Relaxed crystal structures

CsTmMo2O8 (Pccm), relaxed in r2SCAN:
{"group": "Pccm", "cell": {"a": 5, "b": 9.594, "c": 7.919}, "sites": [["Cs", "2e", 0, 0, 0.25], ["Tm", "2g", 0, 0.5, 0.25], ["Mo", "4q", 0.4762, 0.309, 0], ["O", "4q", 0.2481, 0.5636, 0], ["O", "4q", 0.3906, 0.8563, 0], ["O", "8r", 0.258, 0.3181, 0.1772]]}

CsLuMo2O8 (Pccm), relaxed in r2SCAN:
{"group": "Pccm", "cell": {"a": 5.001, "b": 9.6, "c": 7.915}, "sites": [["Cs", "2e", 0, 0, 0.25], ["Lu", "2g", 0, 0.5, 0.25], ["Mo", "4q", 0.4766, 0.3087, 0], ["O", "4q", 0.248, 0.5637, 0], ["O", "4q", 0.3901, 0.8565, 0], ["O", "8r", 0.2584, 0.3177, 0.1772]]}

LiLuMo2O8 (I-4), relaxed in r2SCAN:
{"group": "I-4", "cell": {"a": 5.089, "c": 10.972}, "sites": [["Mo", "2a", 0, 0, 0], ["Mo", "2c", 0, 0.5, 0.25], ["Lu", "2b", 0, 0, 0.5], ["Li", "2d", 0, 0.5, 0.75], ["O", "8g", 0.2496, 0.1639, 0.0845], ["O", "8g", 0.8439, 0.7465, 0.3395]]}

NaLuW2O8 (C2/c), relaxed in r2SCAN:
{"group": "C2/c", "cell": {"a": 10.683, "b": 10.158, "c": 7.47, "beta": 131.5}, "sites": [["Na", "4e", 0, 0.2712, 0.25], ["Lu", "4e", 0, 0.7273, 0.25], ["W", "8f", 0.2001, -0.0039, 0.7425], ["O", "8f", 0.3772, 0.9114, 0.8235], ["O", "8f", 0.0226, 0.8898, 0.4702], ["O", "8f", 0.277, 0.1566, 0.8838], ["O", "8f", 0.1936, 0.9186, 0.9528]]}

KScW2O8 (C2/c), relaxed in r2SCAN:
{"group": "C2/c", "cell": {"a": 10.676, "b": 9.999, "c": 7.36, "beta": 130.91}, "sites": [["K", "4e", 0, 0.2993, 0.25], ["Sc", "4e", 0, 0.7241, 0.25], ["W", "8f", 0.1991, 0.0001, 0.7289], ["O", "8f", 0.3688, 0.9035, 0.8015], ["O", "8f", 0.0148, 0.8863, 0.4546], ["O", "8f", 0.2988, 0.1536, 0.8919], ["O", "8f", 0.1913, 0.9242, 0.9439]]}

NaLuW2O8 (I-4), relaxed in PBEsol:
{"group": "I-4", "cell": {"a": 5.139, "c": 11.048}, "sites": [["W", "2a", 0, 0, 0], ["W", "2c", 0, 0.5, 0.25], ["Lu", "2b", 0, 0, 0.5], ["Na", "2d", 0, 0.5, 0.75], ["O", "8g", 0.2445, 0.1718, 0.0839], ["O", "8g", 0.8475, 0.745, 0.3417]]}

NaLuW2O8 (C2/c), relaxed in PBEsol:
{"group": "C2/c", "cell": {"a": 10.657, "b": 10.144, "c": 7.42, "beta": 131.39}, "sites": [["Na", "4e", 0, 0.2696, 0.25], ["Lu", "4e", 0, 0.7274, 0.25], ["W", "8f", 0.2003, -0.0024, 0.7404], ["O", "8f", 0.3766, 0.91, 0.8217], ["O", "8f", 0.0213, 0.889, 0.4694], ["O", "8f", 0.2794, 0.1573, 0.8851], ["O", "8f", 0.1934, 0.921, 0.9537]]}

LiLuW2O8 (I-4), relaxed in r2SCAN:
{"group": "I-4", "cell": {"a": 5.103, "c": 10.944}, "sites": [["W", "2a", 0, 0, 0], ["W", "2c", 0, 0.5, 0.25], ["Lu", "2b", 0, 0, 0.5], ["Li", "2d", 0, 0.5, 0.75], ["O", "8g", 0.2477, 0.1678, 0.086], ["O", "8g", 0.8404, 0.7457, 0.3406]]}

NaLuW2O8 (I-4m2), relaxed in r2SCAN:
{"group": "I-4m2", "cell": {"a": 7.262, "c": 6.467}, "sites": [["Lu", "2a", 0, 0, 0], ["W", "2b", 0, 0, 0.5], ["Na", "2c", 0, 0.5, 0.25], ["W", "2d", 0, 0.5, 0.75], ["O", "8i", 0.1869, 0, 0.6781], ["O", "8i", 0.3003, 0, 0.0911]]}

KScW2O8 (P-3m1), relaxed in r2SCAN:
{"group": "P-3m1", "cell": {"a": 5.814, "c": 7.146}, "sites": [["Sc", "1a", 0, 0, 0], ["K", "1b", 0, 0, 0.5], ["W", "2d", "1/3", "2/3", 0.2566], ["O", "2d", "1/3", "2/3", 0.5002], ["O", "6i", 0.1648, 0.8352, 0.1768]]}

NaLuW2O8 (Cmm2), no spin, relaxed in r2SCAN:
{"group": "Cmm2", "cell": {"a": 6.761, "b": 6.72, "c": 6.508}, "sites": [["Lu", "2a", 0, 0, 0], ["W", "2a", 0, 0, 0.4864], ["Na", "2b", 0, 0.5, 0.2565], ["W", "2b", 0, 0.5, 0.7545], ["O", "4d", 0.1843, 0, 0.2855], ["O", "4d", 0.2144, 0, 0.7261], ["O", "4e", 0, 0.2787, 0.5413], ["O", "4e", 0, 0.3134, 0.9578]]}

LiLuW2O8 (Cmm2), no spin, relaxed in r2SCAN:
{"group": "Cmm2", "cell": {"a": 6.584, "b": 6.695, "c": 6.428}, "sites": [["Li", "2a", 0, 0, 0], ["Lu", "2b", 0, 0.5, 0.2476], ["W", "2a", 0, 0, 0.4948], ["W", "2b", 0, 0.5, 0.7668], ["O", "4d", 0.2901, 0, 0.5237], ["O", "4d", 0.3038, 0, 0.9647], ["O", "4e", 0, 0.1843, 0.2847], ["O", "4e", 0, 0.2186, 0.7135]]}

NaScW2O8 (C2/c), relaxed in r2SCAN:
{"group": "C2/c", "cell": {"a": 10.708, "b": 9.877, "c": 7.335, "beta": 131.82}, "sites": [["Na", "4e", 0, 0.2769, 0.25], ["Sc", "4e", 0, 0.7251, 0.25], ["W", "8f", 0.2022, -0.0047, 0.7398], ["O", "8f", 0.3755, 0.9012, 0.821], ["O", "8f", 0.0174, 0.8865, 0.4579], ["O", "8f", 0.2933, 0.1539, 0.8986], ["O", "8f", 0.194, 0.9168, 0.9545]]}

NaScW2O8 (P2/c), relaxed in r2SCAN:
{"group": "P2/c", "cell": {"a": 10.018, "b": 5.78, "c": 5.017, "beta": 91.04}, "sites": [["Sc", "2e", 0, 0.6828, 0.25], ["Na", "2f", 0.5, 0.6864, 0.25], ["W", "4g", 0.2434, 0.1808, 0.25], ["O", "4g", 0.3338, 0.9074, 0.4442], ["O", "4g", 0.131, 0.8864, 0.0546], ["O", "4g", 0.3584, 0.3752, 0.3802], ["O", "4g", 0.1145, 0.3756, 0.0991]]}

KScW2O8 (P2/c), relaxed in r2SCAN:
{"group": "P2/c", "cell": {"a": 10.815, "b": 5.836, "c": 5.049, "beta": 91.03}, "sites": [["Sc", "2e", 0, 0.6789, 0.25], ["K", "2f", 0.5, 0.7148, 0.25], ["W", "4g", 0.2241, 0.1804, 0.2534], ["O", "4g", 0.3091, 0.9153, 0.4543], ["O", "4g", 0.121, 0.8824, 0.0587], ["O", "4g", 0.3324, 0.3746, 0.3708], ["O", "4g", 0.1055, 0.3727, 0.0992]]}

KScW2O8 (C2/m), relaxed in r2SCAN:
{"group": "C2/m", "cell": {"a": 9.712, "b": 10.291, "c": 7.202, "beta": 124.83}, "sites": [["K", "4i", 0.6813, 0, 0.022], ["Sc", "4h", 0.5, 0.1962, 0.5], ["W", "4g", 0, 0.169, 0], ["W", "4i", 0.2026, 0, 0.4494], ["O", "4i", 0.4316, 0, 0.609], ["O", "4i", 0.9808, 0, 0.1572], ["O", "8j", 0.96, 0.2699, 0.1651], ["O", "8j", 0.1597, 0.1353, 0.5649], ["O", "8j", 0.2283, 0.1309, 0.2413]]}
